Relaxed structures: Fm-3m LaN(100) on Fd-3m Si(100)

5 cells of LaN(100) on 5 of Si(100), with [03-1] along [01-3]; the film is strained by +2.7% and +2.7% in the plane and −1.3% along its normal. The learned potential PET-MAD placed the film on the substrate, for up to three pairs of terminations. DFT then relaxed up to 6 Å on each side of the interface, with the rest of the substrate held and the rest of the film rigid, and the same atoms of each slab alone.

The interface (10 H, 45 La, 45 N and 85 Si atoms), relaxed in r2SCAN+rVV10:
185
Lattice="3.8403 7.6806 0 -7.6806 3.8403 0 0 0 60.48" pbc="T T F"
H -1.918 1.659 7.441
H -5.758 5.5 7.441
H -1.918 5.5 7.441
H 1.923 5.5 7.441
H -1.918 9.34 7.441
H -5.766 3.691 8.591
H -1.926 3.691 8.591
H -5.766 7.531 8.591
H -1.926 7.531 8.591
H 1.915 7.531 8.591
Si -1.921 2.223 8.815
Si -5.761 6.063 8.815
Si -1.92 6.063 8.815
Si 1.92 6.063 8.815
Si -1.921 9.904 8.815
Si -0.001 1.895 10.106
Si -3.842 5.736 10.106
Si -0.001 5.736 10.106
Si -3.842 9.576 10.106
Si -0.001 9.576 10.106
Si -3.84 3.818 11.462
Si 0 3.818 11.462
Si -3.84 7.658 11.462
Si 0 7.658 11.462
Si -3.84 11.498 11.462
Si -5.761 3.842 12.819
Si -1.921 3.842 12.819
Si 1.92 3.842 12.819
Si -1.921 7.683 12.819
Si 1.92 7.683 12.819
Si -1.92 1.92 14.173
Si -5.76 5.76 14.173
Si -1.92 5.76 14.173
Si 1.92 5.76 14.173
Si -1.92 9.601 14.173
Si -3.84 1.92 15.531
Si 0 1.92 15.531
Si -3.84 5.76 15.531
Si 0 5.76 15.531
Si -3.84 9.601 15.531
Si 0 0 16.889
Si -3.84 3.84 16.889
Si 0 3.84 16.889
Si -3.84 7.681 16.889
Si 0 7.681 16.889
Si -5.76 3.84 18.246
Si -1.92 3.84 18.246
Si 1.92 3.84 18.246
Si -1.92 7.681 18.246
Si 1.92 7.681 18.246
Si -1.92 1.92 19.604
Si -5.76 5.76 19.604
Si -1.92 5.76 19.604
Si 1.92 5.76 19.604
Si -1.92 9.601 19.604
Si -3.84 1.92 20.962
Si 0 1.92 20.962
Si -3.84 5.76 20.962
Si 0 5.76 20.962
Si -3.84 9.601 20.962
Si 0 0 22.32
Si -3.84 3.84 22.32
Si 0 3.84 22.32
Si -3.84 7.681 22.32
Si 0 7.681 22.32
Si -5.76 3.84 23.677
Si -1.92 3.84 23.677
Si 1.92 3.84 23.677
Si -1.92 7.681 23.677
Si 1.92 7.681 23.677
Si -1.92 1.92 25.035
Si -5.76 5.76 25.035
Si -1.92 5.76 25.035
Si 1.92 5.76 25.035
Si -1.92 9.601 25.035
Si -0.023 2.002 26.447
Si -0.004 5.652 26.41
Si -3.824 5.804 26.354
Si 0.031 9.527 26.408
Si -3.853 9.668 26.363
Si -3.705 3.85 27.636
Si -0.087 0.059 27.738
Si -3.902 7.753 27.672
Si 0.022 7.533 27.755
Si -0.072 3.852 27.989
Si -5.692 3.868 28.785
Si -1.975 7.652 28.98
Si 1.902 7.564 29.242
Si -5.695 7.753 29.204
Si -2.085 3.855 29.407
Si -1.375 9.642 29.94
Si -5.238 5.659 30.136
Si -2.971 1.663 30.485
Si -2.833 6.07 30.517
Si 2.793 5.774 30.594
N -2.563 6.351 32.249
La -0.45 1.027 32.255
La -0.013 5.993 32.256
N 0.874 9.085 32.253
N 2.55 5.839 32.375
La -3.426 3.888 32.467
N -0.027 3.572 32.648
La -5.384 7.132 32.569
La -2.5 9.317 32.553
N -5.888 3.885 32.822
N 0.118 6.216 34.826
N -0.725 0.834 34.949
N -3.035 3.874 34.925
La 0.401 8.885 34.901
La -0.503 3.545 34.981
La 2.62 5.927 34.958
La -2.666 6.629 35.01
N -5.17 6.942 35.022
N -2.1 9.054 35.046
La -5.794 4.386 35.095
La -0.76 0.846 37.567
N -0.376 3.534 37.567
La -3.064 3.918 37.567
N -5.753 4.302 37.567
N 2.696 5.839 37.567
La 0.008 6.223 37.567
N -2.68 6.607 37.567
La -5.369 6.99 37.567
N 0.392 8.911 37.567
La -2.296 9.295 37.567
N -0.76 0.846 40.177
La -0.376 3.534 40.177
N -3.064 3.918 40.177
La -5.753 4.302 40.177
La 2.696 5.839 40.177
N 0.008 6.223 40.177
La -2.68 6.607 40.177
N -5.369 6.99 40.177
La 0.392 8.911 40.177
N -2.296 9.295 40.177
La -0.76 0.846 42.787
N -0.376 3.534 42.787
La -3.064 3.918 42.787
N -5.753 4.302 42.787
N 2.696 5.839 42.787
La 0.008 6.223 42.787
N -2.68 6.607 42.787
La -5.369 6.99 42.787
N 0.392 8.911 42.787
La -2.296 9.295 42.787
N -0.76 0.846 45.397
La -0.376 3.534 45.397
N -3.064 3.918 45.397
La -5.753 4.302 45.397
La 2.696 5.839 45.397
N 0.008 6.223 45.397
La -2.68 6.607 45.397
N -5.369 6.99 45.397
La 0.392 8.911 45.397
N -2.296 9.295 45.397
La -0.76 0.846 48.007
N -0.376 3.534 48.007
La -3.064 3.918 48.007
N -5.753 4.302 48.007
N 2.696 5.839 48.007
La 0.008 6.223 48.007
N -2.68 6.607 48.007
La -5.369 6.99 48.007
N 0.392 8.911 48.007
La -2.296 9.295 48.007
N -0.765 0.847 50.647
La -0.372 3.533 50.566
N -3.069 3.92 50.647
La -5.749 4.301 50.566
La 2.7 5.837 50.566
N 0.003 6.224 50.647
La -2.677 6.605 50.566
N -5.373 6.992 50.647
La 0.396 8.909 50.566
N -2.301 9.296 50.647
La -0.76 0.844 53.039
N -0.372 3.522 52.96
La -3.064 3.916 53.039
N -5.748 4.29 52.96
N 2.701 5.826 52.96
La 0.008 6.22 53.039
N -2.676 6.595 52.96
La -5.368 6.988 53.039
N 0.397 8.899 52.96
La -2.296 9.293 53.039

The strained slab of Fm-3m LaN(100) alone (45 La and 45 N atoms), relaxed in r2SCAN+rVV10:
90
Lattice="3.8403 7.6806 0 -7.6806 3.8403 0 0 0 33.6" pbc="T T F"
La -0.559 0.898 6.463
La -2.863 3.971 6.463
La 0.209 6.275 6.463
La -5.167 7.043 6.463
La -2.095 9.347 6.463
N 0.066 3.279 6.598
N -5.311 4.047 6.598
N -2.239 6.351 6.598
N 0.834 8.655 6.598
N -4.542 9.423 6.598
N -0.496 0.822 8.904
N -2.801 3.894 8.904
N 0.272 6.199 8.904
N -5.105 6.967 8.904
N -2.032 9.271 8.904
La -0.146 3.546 8.969
La -5.522 4.314 8.969
La 2.926 5.85 8.969
La -2.45 6.619 8.969
La 0.622 8.923 8.969
La -0.501 0.822 11.582
N -0.117 3.51 11.582
La -2.805 3.894 11.582
N -5.493 4.278 11.582
La 0.267 6.198 11.582
N -2.421 6.582 11.582
La -5.109 6.966 11.582
N 0.651 8.886 11.582
La -2.037 9.27 11.582
N -4.725 9.654 11.582
N -0.501 0.822 14.192
La -0.117 3.51 14.192
N -2.805 3.894 14.192
La -5.493 4.278 14.192
N 0.267 6.198 14.192
La -2.421 6.582 14.192
N -5.109 6.966 14.192
La 0.651 8.886 14.192
N -2.037 9.27 14.192
La -4.725 9.654 14.192
La -0.501 0.822 16.802
N -0.117 3.51 16.802
La -2.805 3.894 16.802
N -5.493 4.278 16.802
La 0.267 6.198 16.802
N -2.421 6.582 16.802
La -5.109 6.966 16.802
N 0.651 8.886 16.802
La -2.037 9.27 16.802
N -4.725 9.654 16.802
N -0.501 0.822 19.412
La -0.117 3.51 19.412
N -2.805 3.894 19.412
La -5.493 4.278 19.412
N 0.267 6.198 19.412
La -2.421 6.582 19.412
N -5.109 6.966 19.412
La 0.651 8.886 19.412
N -2.037 9.27 19.412
La -4.725 9.654 19.412
La -0.501 0.822 22.022
N -0.117 3.51 22.022
La -2.805 3.894 22.022
N -5.493 4.278 22.022
La 0.267 6.198 22.022
N -2.421 6.582 22.022
La -5.109 6.966 22.022
N 0.651 8.886 22.022
La -2.037 9.27 22.022
N -4.725 9.654 22.022
La -0.113 3.509 24.581
La -5.49 4.277 24.581
La -2.417 6.581 24.581
La 0.655 8.885 24.581
La -4.722 9.653 24.581
N -0.506 0.823 24.662
N -2.81 3.895 24.662
N 0.262 6.199 24.662
N -5.114 6.967 24.662
N -2.042 9.272 24.662
N -0.112 3.498 26.975
N -5.489 4.266 26.975
N -2.416 6.57 26.975
N 0.656 8.874 26.975
N -4.721 9.642 26.975
La -0.5 0.819 27.055
La -2.805 3.892 27.055
La 0.268 6.196 27.055
La -5.109 6.964 27.055
La -2.037 9.268 27.055
